Relaxed structures from a DFT study of interstitial In in InP (F-43m)

They can include metastable forms, forms that only their symmetry keeps from distorting, and reference structures, such as a clean host or a free molecule. Many lattices were held, and may come from another functional. Learned potentials proposed many of the starting structures, and made any amorphous part.

A supercell with the defect (109 In and 108 P atoms, charge +3), relaxed in r2SCAN:
217
Lattice="0 0 17.7201 0 17.7203 0 -17.7203 0 0" pbc="T T T"
In -14.765 2.944 0.009
In -8.88 2.934 0.02
In -17.678 5.901 0.018
In -11.856 5.911 0.018
In -14.769 8.87 0.01
In -2.934 8.88 0.019
In -17.712 11.822 0.006
In -11.829 11.829 0.011
In -5.911 11.856 0.018
In -14.765 14.766 0.009
In -8.869 14.769 0.01
In -2.944 14.765 0.009
In -17.705 17.705 0.011
In -11.822 17.712 0.007
In -5.901 17.678 0.019
In -2.852 2.852 0.1
In -8.964 8.964 0.103
In -5.906 5.906 0.216
P -16.243 1.473 1.48
P -10.346 1.466 1.487
P -4.448 1.463 1.49
P -13.3 4.423 1.49
P -7.421 4.391 1.527
P -1.463 4.448 1.49
P -16.234 7.39 1.49
P -10.35 7.364 1.49
P -4.391 7.421 1.527
P -13.291 10.34 1.48
P -7.364 10.35 1.49
P -1.466 10.346 1.487
P -16.241 13.292 1.482
P -10.34 13.291 1.48
P -4.423 13.3 1.49
P -13.292 16.241 1.482
P -7.39 16.233 1.49
P -1.473 16.242 1.48
In -17.705 2.942 2.97
In -11.821 2.947 2.961
In -5.902 2.935 2.996
In -14.767 5.907 2.963
In -8.878 5.911 2.996
In -2.935 5.902 2.995
In -17.712 8.866 2.962
In -11.829 8.871 2.969
In -5.911 8.878 2.995
In -14.768 11.819 2.959
In -8.871 11.829 2.968
In -2.947 11.82 2.961
In -17.713 14.765 2.96
In -11.818 14.768 2.959
In -5.907 14.767 2.963
In -14.765 17.713 2.96
In -8.866 17.712 2.962
In -2.942 17.705 2.97
P -13.292 1.473 4.433
P -7.39 1.463 4.44
P -1.473 1.473 4.432
P -16.239 4.429 4.434
P -10.35 4.423 4.44
P -4.427 4.427 4.441
P -13.294 7.383 4.434
P -7.387 7.386 4.442
P -1.464 7.39 4.44
P -16.241 10.341 4.432
P -10.341 10.341 4.43
P -4.423 10.35 4.44
P -13.292 13.292 4.431
P -7.383 13.294 4.433
P -1.473 13.292 4.432
P -16.242 16.242 4.432
P -10.341 16.241 4.432
P -4.429 16.239 4.434
In -14.767 2.946 5.907
In -8.868 2.944 5.905
In -2.944 2.944 5.908
In -17.71 5.906 5.906
In -11.823 5.908 5.907
In -5.907 5.906 5.906
In -14.766 8.868 5.906
In -8.87 8.87 5.907
In -2.945 8.868 5.905
In -17.714 11.82 5.905
In -11.819 11.819 5.908
In -5.907 11.823 5.907
In -14.767 14.767 5.907
In -8.868 14.766 5.905
In -2.946 14.766 5.907
In -17.714 17.714 5.908
In -11.82 17.713 5.905
In -5.906 17.71 5.906
P -16.241 1.472 7.381
P -10.34 1.474 7.383
P -4.422 1.464 7.374
P -13.294 4.43 7.379
P -7.386 4.427 7.372
P -1.464 4.422 7.374
P -16.24 7.384 7.38
P -10.35 7.391 7.373
P -4.427 7.386 7.372
P -13.293 10.342 7.38
P -7.392 10.35 7.373
P -1.474 10.34 7.383
P -16.242 13.292 7.382
P -10.342 13.294 7.38
P -4.43 13.293 7.379
P -13.292 16.242 7.382
P -7.384 16.24 7.38
P -1.472 16.241 7.381
In -11.829 2.943 8.846
In -5.911 2.935 8.817
In -8.878 5.903 8.818
In -2.935 5.911 8.818
In -17.706 8.869 8.846
In -5.903 8.878 8.817
In -2.943 11.829 8.846
In -8.869 17.706 8.845
In -17.712 2.948 8.852
In -14.767 5.906 8.85
In -11.823 8.867 8.851
In -14.766 11.82 8.853
In -8.867 11.823 8.851
In -17.715 14.767 8.855
In -11.82 14.766 8.853
In -5.906 14.767 8.85
In -14.767 17.714 8.855
In -2.948 17.712 8.852
P -13.29 1.473 10.333
P -7.364 1.463 10.324
P -1.466 1.466 10.327
P -16.234 4.423 10.324
P -10.35 4.45 10.324
P -4.392 4.391 10.286
P -13.301 7.392 10.323
P -7.422 7.422 10.287
P -1.464 7.364 10.324
P -16.244 10.34 10.333
P -10.347 10.348 10.325
P -4.45 10.35 10.324
P -13.293 13.293 10.333
P -7.391 13.301 10.323
P -1.474 13.291 10.334
P -16.241 16.241 10.333
P -10.34 16.244 10.333
P -4.423 16.234 10.324
In -5.908 5.906 11.596
In -8.962 2.852 11.711
In -2.853 8.961 11.711
In -14.768 2.944 11.804
In -2.934 2.934 11.795
In -17.678 5.911 11.796
In -11.857 5.903 11.795
In -14.766 8.869 11.804
In -8.88 8.881 11.793
In -17.707 11.829 11.803
In -11.822 11.822 11.806
In -5.904 11.856 11.795
In -14.767 14.767 11.807
In -8.869 14.766 11.804
In -2.944 14.768 11.804
In -17.712 17.712 11.808
In -11.829 17.706 11.804
In -5.911 17.678 11.796
P -4.391 1.426 13.253
P -16.233 1.464 13.283
P -10.349 1.464 13.309
P -13.301 4.427 13.287
P -7.395 4.418 13.281
P -1.424 4.39 13.252
P -16.232 7.386 13.287
P -10.388 7.422 13.25
P -4.418 7.392 13.28
P -1.464 10.349 13.309
P -13.301 10.35 13.282
P -7.422 10.387 13.251
P -16.24 13.293 13.289
P -10.35 13.301 13.282
P -4.427 13.301 13.287
P -13.293 16.24 13.289
P -7.386 16.232 13.287
P -1.464 16.233 13.283
In -5.908 2.735 14.768
In -17.677 2.935 14.772
In -11.856 2.935 14.763
In -14.767 5.906 14.767
In -9.079 5.906 14.766
In -5.906 5.905 14.766
In -2.735 5.906 14.766
In -17.679 8.877 14.762
In -11.857 8.878 14.77
In -5.907 9.077 14.766
In -14.768 11.823 14.767
In -8.878 11.857 14.77
In -2.935 11.855 14.763
In -17.71 14.766 14.766
In -11.823 14.768 14.767
In -5.906 14.767 14.767
In -14.766 17.71 14.766
In -8.878 17.678 14.761
In -2.935 17.677 14.772
P -1.463 1.463 16.226
P -16.232 4.426 16.247
P -13.302 7.387 16.246
P -10.351 10.351 16.223
P -13.294 13.294 16.243
P -7.386 13.302 16.247
P -16.24 16.24 16.244
P -4.426 16.232 16.247
P -7.422 1.425 16.283
P -13.3 1.463 16.251
P -10.387 4.391 16.282
P -4.417 4.418 16.254
P -7.393 7.392 16.252
P -1.426 7.42 16.282
P -16.234 10.349 16.25
P -4.392 10.387 16.281
P -1.463 13.3 16.251
P -10.349 16.234 16.251
